Relaxed structures from a DFT study of B on Si's site next to interstitial O in SiC (P63mc); 4H polytype, on the Si site with 4 C at 1.89 to 1.90 Å

They can include metastable forms, forms that only their symmetry keeps from distorting, and reference structures, such as a clean host or a free molecule. Many lattices were held, and may come from another functional. Learned potentials proposed many of the starting structures, and made any amorphous part.

A supercell with the defect (1 B, 80 C, 1 O and 79 Si atoms, charge -1), relaxed in r2SCAN:
161
Lattice="-6.1558 10.6622 0 7.6948 -2.6655 -10.0772 -12.3116 -5.3311 0" pbc="T T T"
Si -7.685 -2.67 -10.065
Si -4.611 -2.675 -10.071
Si 4.62 -2.668 -10.068
Si -9.233 0.013 -10.065
Si -6.155 0 -10.074
Si 3.087 0.004 -10.072
Si -7.698 2.674 -10.071
Si -6.137 -5.361 -10.013
Si -10.788 2.693 -10.014
C -2.774 -5.155 -8.311
C -7.67 -2.677 -8.178
C -4.601 -2.678 -8.19
C 4.606 -2.675 -8.18
C -1.464 -2.581 -8.208
C 1.56 -2.65 -8.194
C -9.23 0.032 -8.178
C -6.153 0.002 -8.188
C -3.072 0.004 -8.192
C 0.02 0.034 -8.196
C 3.076 0.005 -8.187
C -7.696 2.687 -8.189
C -4.61 2.668 -8.191
C -1.534 2.665 -8.193
C 1.552 2.681 -8.191
C -3.044 5.33 -8.193
C 0.005 5.324 -8.189
C -6.046 5.358 -8.207
C -6.129 -5.421 -8.122
C -10.836 2.733 -8.123
Si 0.033 -3.531 -7.565
Si -2.985 -3.449 -7.599
Si -7.692 -0.886 -7.556
Si -4.615 -0.894 -7.561
Si 1.543 -0.875 -7.559
Si -1.51 -0.844 -7.563
Si -6.159 1.782 -7.56
Si -3.076 1.777 -7.561
Si 0.014 1.796 -7.56
Si 3.088 1.779 -7.558
Si -4.566 4.446 -7.561
Si -1.523 4.439 -7.558
Si -7.557 4.472 -7.598
Si 1.548 4.457 -7.557
Si -3.073 7.106 -7.556
Si -6.124 -3.621 -7.539
Si 4.608 -0.896 -7.546
Si -9.274 1.841 -7.539
Si -0.009 7.101 -7.548
B -4.911 -6.39 -7.37
O -3.674 -5.676 -7.342
C -7.755 -6.233 -5.65
C -9.24 -3.555 -5.66
C -3.074 -3.551 -5.707
C -10.777 -0.89 -5.659
C -7.698 -0.889 -5.662
C -4.623 -0.894 -5.668
C -1.544 -0.885 -5.667
C 1.517 -0.888 -5.662
C -12.353 1.731 -5.651
C -6.162 1.777 -5.666
C -3.084 1.771 -5.665
C -0.002 1.779 -5.661
C -7.691 4.447 -5.708
C -4.618 4.44 -5.664
C -1.551 4.425 -5.66
C -6.158 7.11 -5.669
C -3.095 7.098 -5.658
C -6.161 -3.576 -5.649
C -9.254 1.787 -5.649
C -10.979 4.323 -5.622
Si -9.34 5.27 -5.215
Si -4.614 -2.682 -5.057
Si -7.706 2.679 -5.058
Si -6.219 -5.364 -5.01
Si -10.773 -2.664 -5.034
Si -7.691 -2.672 -5.044
Si -1.547 -2.675 -5.047
Si -9.237 0.008 -5.044
Si -6.158 0 -5.046
Si -3.084 -0.006 -5.042
Si -0.011 0.001 -5.036
Si 3.051 -0.003 -5.032
Si -10.831 2.628 -5.009
Si -4.621 2.664 -5.04
Si -1.546 2.657 -5.036
Si -6.169 5.331 -5.048
Si -3.084 5.324 -5.032
Si -0.016 5.31 -5.031
Si -4.627 7.996 -5.036
Si -1.558 7.985 -5.033
C -7.691 -2.667 -3.155
C -4.612 -2.672 -3.165
C -9.232 0.004 -3.156
C -6.153 0.001 -3.158
C -3.079 -0.003 -3.152
C -7.695 2.673 -3.165
C -9.257 5.317 -3.224
C -6.158 5.332 -3.159
C -7.695 7.995 -3.156
C -9.247 -5.329 -3.141
C -10.772 -2.665 -3.142
C -12.317 -0.013 -3.139
C -0.007 0 -3.147
C -10.786 2.641 -3.124
C -13.859 2.66 -3.142
C -4.615 2.666 -3.148
C -1.542 2.657 -3.147
C -12.339 5.33 -3.125
C -3.081 5.325 -3.141
C -4.623 7.998 -3.144
Si -7.72 6.205 -2.555
Si -10.783 -4.447 -2.509
Si -7.704 -4.44 -2.508
Si -12.319 -1.786 -2.508
Si -9.22 -1.769 -2.53
Si -6.146 -1.779 -2.533
Si -3.078 -1.783 -2.525
Si -13.852 0.884 -2.511
Si -10.774 0.877 -2.508
Si -7.69 0.897 -2.533
Si -4.614 0.888 -2.521
Si -1.542 0.884 -2.508
Si -12.318 3.549 -2.512
Si -3.072 3.548 -2.502
Si -15.394 3.554 -2.512
Si -9.244 3.559 -2.545
Si -6.156 3.557 -2.527
Si -10.773 6.205 -2.545
Si -4.62 6.22 -2.515
Si -6.16 8.888 -2.506
C -10.78 -4.44 -0.615
C -12.311 -1.787 -0.615
C -9.197 -1.756 -0.644
C -6.132 -1.769 -0.64
C -13.844 0.887 -0.618
C -10.765 0.882 -0.617
C -7.675 0.905 -0.64
C -4.607 0.893 -0.626
C -1.542 0.885 -0.618
C -3.058 3.547 -0.602
C -15.386 3.56 -0.619
C -12.311 3.553 -0.618
C -9.23 3.557 -0.638
C -6.144 3.563 -0.631
C -13.852 6.228 -0.616
C -10.768 6.218 -0.637
C -7.696 6.219 -0.644
C -4.609 6.226 -0.618
C -9.226 8.885 -0.629
C -6.153 8.903 -0.605
Si -10.741 -2.649 -0.052
Si -7.663 -2.653 -0.01
Si -9.207 0.021 -0.011
Si -6.142 0.008 -0.007
Si -10.767 2.666 -0.005
Si -7.685 2.68 -0.01
Si -12.308 5.334 -0.004
Si -9.231 5.331 -0.009
Si -6.152 5.339 -0.006
Si -10.758 7.994 -0.008
Si -7.689 7.996 -0.002
